Relaxed surfaces of MnGa (Pmma)

Miller indices refer to the conventional cell with roughly a = 8.9 Å, b = 2.8 Å, c = 4.6 Å. A slab's termination, or an adsorbate's site, needn't be the most stable one. Unless it was free, the lattice is the bulk crystal's, which may come from another functional.

A (100) slab (16 Ga and 16 Mn atoms), relaxed in r2SCAN with the first 16 atoms held:
32
Lattice="2.79 0 0 0 9.1474 0 0 0 29.823" pbc="T T F"
Mn 0 1.668 11.581
Ga 1.395 3.983 11.581
Mn 0 6.242 11.581
Ga 1.395 8.556 11.581
Mn 0 0 13.801
Ga 1.395 2.287 13.801
Mn 0 4.574 13.801
Ga 1.395 6.861 13.801
Ga 1.395 0.591 16.022
Mn 0 2.905 16.022
Ga 1.395 5.165 16.022
Mn 0 7.479 16.022
Mn 0 0 18.242
Ga 1.395 2.287 18.242
Mn 0 4.574 18.242
Ga 1.395 6.861 18.242
Ga 1.395 0.597 6.972
Ga 1.395 5.171 6.972
Mn 0 2.886 7.116
Mn 0 7.46 7.116
Ga 1.395 2.235 9.336
Ga 1.395 6.809 9.336
Mn 0 4.537 9.368
Mn 0 9.111 9.368
Mn 0 1.693 20.452
Ga 1.395 3.963 20.493
Mn 0 6.267 20.452
Ga 1.395 8.537 20.493
Mn 0 0.004 22.748
Mn 0 4.577 22.748
Ga 1.395 2.284 22.918
Ga 1.395 6.858 22.918

A (001) slab (16 Ga and 16 Mn atoms, net moment 1.1 μB), relaxed in r2SCAN with the first 16 atoms held:
32
Lattice="2.79 0 0 0 8.8817 0 0 0 31.4977" pbc="T T F"
Mn 0 6.661 11.714
Ga 1.395 0 12.332
Ga 1.395 4.441 12.332
Mn 0 2.22 12.951
Ga 1.395 6.661 14.028
Mn 0 0 14.619
Mn 0 4.441 14.619
Ga 1.395 2.22 15.21
Mn 0 6.661 16.287
Ga 1.395 0 16.906
Ga 1.395 4.441 16.906
Mn 0 2.22 17.525
Ga 1.395 6.661 18.602
Mn 0 0 19.193
Mn 0 4.441 19.193
Ga 1.395 2.22 19.784
Mn 0 6.661 7.184
Ga 1.395 0.051 7.585
Ga 1.395 4.39 7.585
Mn 0 2.22 8.286
Ga 1.395 6.661 9.463
Mn 0 0.014 10.033
Mn 0 4.426 10.033
Ga 1.395 2.22 10.622
Mn 0 6.661 20.919
Ga 1.395 4.481 21.511
Ga 1.395 8.842 21.511
Mn 0 2.22 21.993
Ga 1.395 6.661 23.421
Mn 0 0.06 23.846
Mn 0 4.381 23.846
Ga 1.395 2.22 24.465

A (211) slab (40 Ga and 40 Mn atoms), relaxed in r2SCAN:
80
Lattice="10.4892 0 0 2.9685 10.2956 0 0 0 23.2438" pbc="T T F"
Ga 6.466 2.477 7.035
Mn 7.106 5.081 7.019
Ga 7.95 7.625 7.035
Mn 8.591 10.229 7.019
Ga 8.291 0.454 7.242
Mn 3.808 2.973 7.243
Ga 9.775 5.602 7.242
Mn 5.292 8.121 7.243
Ga 3.059 0.412 7.327
Ga 4.543 5.56 7.327
Mn 9.016 3.008 7.396
Mn 10.5 8.155 7.396
Mn 0.451 0.895 7.529
Ga 1.169 3.491 7.486
Mn 1.935 6.043 7.529
Ga 2.653 8.639 7.486
Ga 4.947 1.418 9.193
Ga 6.431 6.566 9.193
Mn 5.66 3.985 9.251
Mn 7.144 9.133 9.251
Ga 3.025 4.481 9.448
Ga 4.51 9.628 9.448
Mn 2.315 1.887 9.482
Ga 8.301 4.52 9.482
Mn 3.799 7.035 9.482
Ga 9.785 9.667 9.482
Mn 7.567 1.93 9.574
Mn 9.051 7.078 9.574
Ga 10.195 2.396 9.727
Mn 10.925 4.961 9.749
Ga 11.68 7.544 9.727
Mn 12.409 10.109 9.749
Ga 3.404 0.336 11.356
Mn 4.144 2.902 11.373
Ga 4.889 5.484 11.356
Mn 5.629 8.049 11.373
Mn 0.792 0.811 11.622
Mn 6.036 0.811 11.622
Ga 1.534 3.385 11.622
Ga 6.779 3.385 11.622
Mn 2.276 5.959 11.622
Mn 7.521 5.959 11.622
Ga 3.018 8.533 11.622
Ga 8.263 8.533 11.622
Ga 8.668 1.286 11.888
Mn 9.413 3.868 11.871
Ga 10.153 6.434 11.888
Mn 10.897 9.016 11.871
Mn 2.632 1.809 13.494
Ga 3.362 4.373 13.517
Mn 4.116 6.957 13.494
Ga 4.846 9.521 13.517
Mn 5.99 4.84 13.67
Mn 7.474 9.988 13.67
Ga 5.256 2.25 13.761
Ga 10.532 2.289 13.796
Mn 11.242 4.883 13.762
Ga 6.741 7.398 13.761
Ga 12.016 7.437 13.796
Mn 12.727 10.031 13.762
Mn 7.897 2.784 13.993
Mn 9.381 7.932 13.993
Ga 7.126 0.204 14.05
Ga 8.61 5.351 14.05
Mn 1.133 0.727 15.715
Mn 2.617 5.875 15.715
Ga 1.899 3.278 15.757
Mn 4.541 3.762 15.848
Ga 3.383 8.426 15.757
Mn 6.025 8.91 15.848
Ga 9.014 1.21 15.917
Ga 10.498 6.357 15.917
Ga 3.782 1.168 16.002
Mn 9.749 3.796 16.001
Ga 5.266 6.316 16.002
Mn 11.233 8.944 16.001
Mn 6.451 1.689 16.225
Ga 7.091 4.292 16.209
Mn 7.935 6.837 16.225
Ga 8.575 9.44 16.209

A (011) slab (40 Ga and 40 Mn atoms), relaxed in r2SCAN:
80
Lattice="8.8817 0 0 0 10.715 0 0 0 25.5735" pbc="T T F"
Ga 2.22 1.205 7.059
Ga 2.22 6.562 7.059
Mn 2.22 3.845 7.175
Mn 2.22 9.203 7.175
Ga 4.458 2.656 7.856
Ga 8.865 2.656 7.856
Ga 4.458 8.013 7.856
Ga 8.865 8.013 7.856
Mn 0.005 5.345 7.971
Mn 4.436 5.345 7.971
Mn 0.005 10.702 7.971
Mn 4.436 10.702 7.971
Ga 6.661 4.168 8.662
Ga 6.661 9.525 8.662
Mn 6.661 1.488 8.834
Mn 6.661 6.846 8.834
Ga 2.22 5.154 9.531
Ga 2.22 10.511 9.531
Mn 2.22 2.442 9.594
Mn 2.22 7.8 9.594
Ga 0.004 1.253 10.374
Ga 4.437 1.253 10.374
Mn 4.456 3.914 10.398
Mn 8.867 3.914 10.398
Ga 0.004 6.611 10.374
Ga 4.437 6.611 10.374
Mn 4.456 9.272 10.398
Mn 8.867 9.272 10.398
Mn 6.661 0.032 11.275
Ga 6.661 2.716 11.25
Mn 6.661 5.39 11.275
Ga 6.661 8.073 11.25
Mn 2.22 1 11.944
Ga 2.22 3.661 11.906
Mn 2.22 6.357 11.944
Ga 2.22 9.019 11.906
Mn 0 2.452 12.787
Mn 4.441 2.452 12.787
Ga 0 5.13 12.787
Ga 4.441 5.13 12.787
Mn 0 7.809 12.787
Mn 4.441 7.809 12.787
Ga 0 10.488 12.787
Ga 4.441 10.488 12.787
Mn 6.661 3.903 13.63
Mn 6.661 9.261 13.63
Ga 6.661 1.242 13.668
Ga 6.661 6.599 13.668
Ga 2.22 2.188 14.323
Mn 2.22 4.871 14.299
Ga 2.22 7.545 14.323
Mn 2.22 10.228 14.299
Mn 0.015 0.989 15.176
Mn 4.426 0.989 15.176
Ga 4.445 3.65 15.199
Ga 8.878 3.65 15.199
Mn 0.015 6.346 15.176
Mn 4.426 6.346 15.176
Ga 4.445 9.007 15.199
Ga 8.878 9.007 15.199
Mn 6.661 2.461 15.98
Ga 6.661 5.107 16.042
Mn 6.661 7.819 15.98
Ga 6.661 10.465 16.042
Mn 2.22 3.415 16.739
Mn 2.22 8.772 16.739
Ga 2.22 0.736 16.912
Ga 2.22 6.093 16.912
Mn 4.446 4.916 17.603
Mn 8.876 4.916 17.603
Mn 4.446 10.273 17.603
Mn 8.876 10.273 17.603
Ga 0.017 2.247 17.718
Ga 4.424 2.247 17.718
Ga 0.017 7.605 17.718
Ga 4.424 7.605 17.718
Mn 6.661 1.058 18.399
Mn 6.661 6.415 18.399
Ga 6.661 3.699 18.514
Ga 6.661 9.056 18.514
